Relaxed surfaces of V3AlC2 (P63/mmc)

Miller indices refer to the conventional cell with roughly a = 2.9 Å, c = 17.9 Å. A slab's termination, or an adsorbate's site, needn't be the most stable one. Unless it was free, the lattice is the bulk crystal's, which may come from another functional.

A (0001) slab with O added as an adsorbate (Al14C28OV42), relaxed in r2SCAN with the first 42 atoms held:
85
Lattice="-1.4526 7.548 0 -7.263 2.516 0 0 0 30.2585" pbc="T T F"
Al 0 0 6.035
Al -4.358 2.516 6.035
Al -1.453 2.516 6.035
Al -5.81 5.032 6.035
Al -2.905 5.032 6.035
Al -7.263 7.548 6.035
Al -4.358 7.548 6.035
V -1.453 0.839 8.182
V -5.81 3.355 8.182
V -2.905 3.355 8.182
V -7.263 5.871 8.182
V -4.358 5.871 8.182
V -1.453 5.871 8.182
V -5.81 8.387 8.182
C -2.905 1.677 9.259
C -7.263 4.193 9.259
C -4.358 4.193 9.259
C -1.453 4.193 9.259
C -5.81 6.709 9.259
C -2.905 6.709 9.259
C -7.263 9.225 9.259
V 0 0 10.495
V -4.358 2.516 10.495
V -1.453 2.516 10.495
V -5.81 5.032 10.495
V -2.905 5.032 10.495
V -7.263 7.548 10.495
V -4.358 7.548 10.495
C -1.453 0.839 11.731
C -5.81 3.355 11.731
C -2.905 3.355 11.731
C -7.263 5.871 11.731
C -4.358 5.871 11.731
C -1.453 5.871 11.731
C -5.81 8.387 11.731
V -2.905 1.677 12.799
V -7.263 4.193 12.799
V -4.358 4.193 12.799
V -1.453 4.193 12.799
V -5.81 6.709 12.799
V -2.905 6.709 12.799
V -7.263 9.225 12.799
Al -0.001 0.001 14.963
Al -4.358 2.518 14.962
Al -1.454 2.517 14.962
Al -5.811 5.033 14.963
Al -2.906 5.032 14.962
Al -7.264 7.548 14.963
Al -4.359 7.55 14.963
V -2.909 1.682 17.125
V -7.263 4.199 17.126
V -4.357 4.196 17.125
V -1.455 4.193 17.125
V -5.813 6.712 17.125
V -2.912 6.711 17.126
V -7.263 9.224 17.126
C -1.453 0.84 18.196
C -5.815 3.356 18.196
C -2.907 3.357 18.191
C -7.266 5.872 18.187
C -4.359 5.873 18.187
C -1.455 5.876 18.195
C -5.813 8.39 18.187
V -0.002 0.002 19.417
V -4.365 2.528 19.428
V -1.46 2.509 19.428
V -5.812 5.022 19.425
V -2.897 5.034 19.428
V -7.277 7.556 19.425
V -4.35 7.558 19.426
C -2.915 1.694 20.68
C -7.265 4.214 20.674
C -4.344 4.195 20.68
C -1.463 4.182 20.68
C -5.813 6.712 20.669
C -2.924 6.702 20.675
C -7.249 9.219 20.674
V -1.38 0.795 21.749
V -5.89 3.315 21.749
V -2.908 3.357 21.679
V -4.393 5.839 21.662
V -7.278 5.919 21.662
V -1.452 5.961 21.749
V -5.767 8.378 21.662
O -0.002 0.002 22.85

A (0001) slab with O added as an adsorbate (Al14C28OV42), relaxed in r2SCAN with the first 42 atoms held:
85
Lattice="-1.4526 7.548 0 -7.263 2.516 0 0 0 30.2585" pbc="T T F"
Al 0 0 6.035
Al -4.358 2.516 6.035
Al -1.453 2.516 6.035
Al -5.81 5.032 6.035
Al -2.905 5.032 6.035
Al -7.263 7.548 6.035
Al -4.358 7.548 6.035
V -1.453 0.839 8.182
V -5.81 3.355 8.182
V -2.905 3.355 8.182
V -7.263 5.871 8.182
V -4.358 5.871 8.182
V -1.453 5.871 8.182
V -5.81 8.387 8.182
C -2.905 1.677 9.259
C -7.263 4.193 9.259
C -4.358 4.193 9.259
C -1.453 4.193 9.259
C -5.81 6.709 9.259
C -2.905 6.709 9.259
C -7.263 9.225 9.259
V 0 0 10.495
V -4.358 2.516 10.495
V -1.453 2.516 10.495
V -5.81 5.032 10.495
V -2.905 5.032 10.495
V -7.263 7.548 10.495
V -4.358 7.548 10.495
C -1.453 0.839 11.731
C -5.81 3.355 11.731
C -2.905 3.355 11.731
C -7.263 5.871 11.731
C -4.358 5.871 11.731
C -1.453 5.871 11.731
C -5.81 8.387 11.731
V -2.905 1.677 12.799
V -7.263 4.193 12.799
V -4.358 4.193 12.799
V -1.453 4.193 12.799
V -5.81 6.709 12.799
V -2.905 6.709 12.799
V -7.263 9.225 12.799
Al 0 0 14.963
Al -4.36 2.513 14.962
Al -1.455 2.519 14.962
Al -5.81 5.032 14.961
Al -2.905 5.032 14.963
Al -7.263 7.548 14.963
Al -4.354 7.548 14.962
V -2.905 1.677 17.126
V -7.265 4.195 17.12
V -4.359 4.191 17.12
V -1.45 4.198 17.125
V -5.808 6.71 17.12
V -2.902 6.705 17.125
V -7.268 9.225 17.125
C -1.448 0.837 18.188
C -5.824 3.36 18.187
C -2.906 3.36 18.188
C -7.252 5.88 18.187
C -4.356 5.856 18.187
C -1.453 5.871 18.202
C -5.814 8.383 18.188
V -0.006 0.003 19.426
V -4.379 2.527 19.41
V -1.432 2.529 19.41
V -5.81 5.032 19.412
V -2.905 5.026 19.426
V -4.357 7.524 19.41
V -7.258 7.552 19.426
C -2.905 1.677 20.499
C -7.284 4.211 20.71
C -4.362 4.167 20.71
C -1.452 4.184 20.717
C -5.785 6.719 20.71
C -2.913 6.713 20.717
C -7.256 9.23 20.717
V -1.546 0.899 21.713
V -2.911 3.243 21.713
V -5.85 3.364 21.666
V -4.346 5.832 21.666
V -7.235 5.901 21.666
V -1.453 5.871 21.668
V -5.711 8.437 21.713
O -2.905 1.677 22.883
